Relaxed crystal structures

TaCrB2 (Amm2), relaxed in r2SCAN:
{"group": "Amm2", "cell": {"a": 3.031, "b": 3.131, "c": 8.273}, "sites": [["Ta", "2a", 0, 0, 0.155], ["Cr", "2b", 0.5, 0, 0.8631], ["B", "2a", 0, 0, 0.4412], ["B", "2b", 0.5, 0, 0.5593]]}

TaCrB2 (Amm2), relaxed in PBEsol:
{"group": "Amm2", "cell": {"a": 3.015, "b": 3.119, "c": 8.259}, "sites": [["Ta", "2a", 0, 0, 0.155], ["Cr", "2b", 0.5, 0, 0.8637], ["B", "2a", 0, 0, 0.4411], ["B", "2b", 0.5, 0, 0.559]]}

Ti2TaVC4 (I-4m2), relaxed in r2SCAN:
{"group": "I-4m2", "cell": {"a": 4.322, "c": 8.658}, "sites": [["Ti", "2a", 0, 0, 0], ["Ta", "2b", 0, 0, 0.5], ["Ti", "2c", 0, 0.5, 0.25], ["V", "2d", 0, 0.5, 0.75], ["C", "4e", 0, 0, 0.2481], ["C", "4f", 0, 0.5, 0.9997]]}

Sc2TaReC4 (P63/mmc), relaxed in r2SCAN:
{"group": "P6_3/mmc", "cell": {"a": 3.119, "c": 21.256}, "sites": [["Ta", "2a", 0, 0, 0], ["Re", "2c", "1/3", "2/3", 0.25], ["Sc", "4f", "2/3", "1/3", 0.1259], ["C", "4f", "1/3", "2/3", 0.0594], ["C", "4e", 0, 0, 0.1928]]}

ScTiTaMoC4 (P63mc), relaxed in r2SCAN:
{"group": "P6_3mc", "cell": {"a": 3.115, "c": 20.685}, "sites": [["Ta", "2a", 0, 0, 0], ["Sc", "2b", "2/3", "1/3", 0.1299], ["Mo", "2b", "1/3", "2/3", 0.2557], ["Ti", "2b", "2/3", "1/3", 0.3743], ["C", "2b", "1/3", "2/3", 0.0583], ["C", "2a", 0, 0, 0.1958], ["C", "2a", 0, 0, 0.3161], ["C", "2b", "1/3", "2/3", 0.4363]]}

ScTiTaMoC4 (P-6m2), relaxed in r2SCAN:
{"group": "P-6m2", "cell": {"a": 3.115, "c": 20.688}, "sites": [["Mo", "1c", "1/3", "2/3", 0], ["Mo", "1f", "2/3", "1/3", 0.5], ["Sc", "2i", "2/3", "1/3", 0.1244], ["Ta", "2g", 0, 0, 0.2536], ["Ti", "2h", "1/3", "2/3", 0.3792], ["C", "2g", 0, 0, 0.0589], ["C", "2h", "1/3", "2/3", 0.1964], ["C", "2i", "2/3", "1/3", 0.3187], ["C", "2g", 0, 0, 0.4389]]}

Ti2TaVC4 (P63/mmc), relaxed in r2SCAN:
{"group": "P6_3/mmc", "cell": {"a": 3.074, "c": 19.667}, "sites": [["Ta", "2a", 0, 0, 0], ["V", "2c", "1/3", "2/3", 0.25], ["Ti", "4f", "2/3", "1/3", 0.1314], ["C", "4f", "1/3", "2/3", 0.065], ["C", "4e", 0, 0, 0.1926]]}

Ti2TaVC4 (R-3m), no spin, relaxed in r2SCAN:
{"group": "R-3m", "cell": {"a": 3.062, "c": 29.796}, "sites": [["Ta", "3a", 0, 0, 0], ["V", "3b", 0, 0, 0.5], ["Ti", "6c", 0, 0, 0.2467], ["C", "6c", 0, 0, 0.1276], ["C", "6c", 0, 0, 0.3767]]}

Ti2TaVC4 (P63/mmc), relaxed in PBEsol:
{"group": "P6_3/mmc", "cell": {"a": 3.056, "c": 19.487}, "sites": [["Ta", "2a", 0, 0, 0], ["V", "2c", "1/3", "2/3", 0.25], ["Ti", "4f", "2/3", "1/3", 0.1315], ["C", "4f", "1/3", "2/3", 0.0657], ["C", "4e", 0, 0, 0.1934]]}

Sc2TaMnC4 (P63/mmc), relaxed in r2SCAN:
{"group": "P6_3/mmc", "cell": {"a": 3.246, "c": 19.541}, "sites": [["Ta", "2a", 0, 0, 0], ["Mn", "2c", "1/3", "2/3", 0.25], ["Sc", "4f", "2/3", "1/3", 0.1304], ["C", "4f", "1/3", "2/3", 0.0639], ["C", "4e", 0, 0, 0.2117]]}

MgTi3Ta2Mo2C8 (R-3m), relaxed in r2SCAN:
{"group": "R-3m", "cell": {"a": 3.084, "c": 61.583}, "sites": [["Mg", "3a", 0, 0, 0], ["Ti", "3b", 0, 0, 0.5], ["Ti", "6c", 0, 0, 0.4181], ["Ta", "6c", 0, 0, 0.7088], ["Mo", "6c", 0, 0, 0.1254], ["C", "6c", 0, 0, 0.357], ["C", "6c", 0, 0, 0.0646], ["C", "6c", 0, 0, 0.7717], ["C", "6c", 0, 0, 0.8131]]}
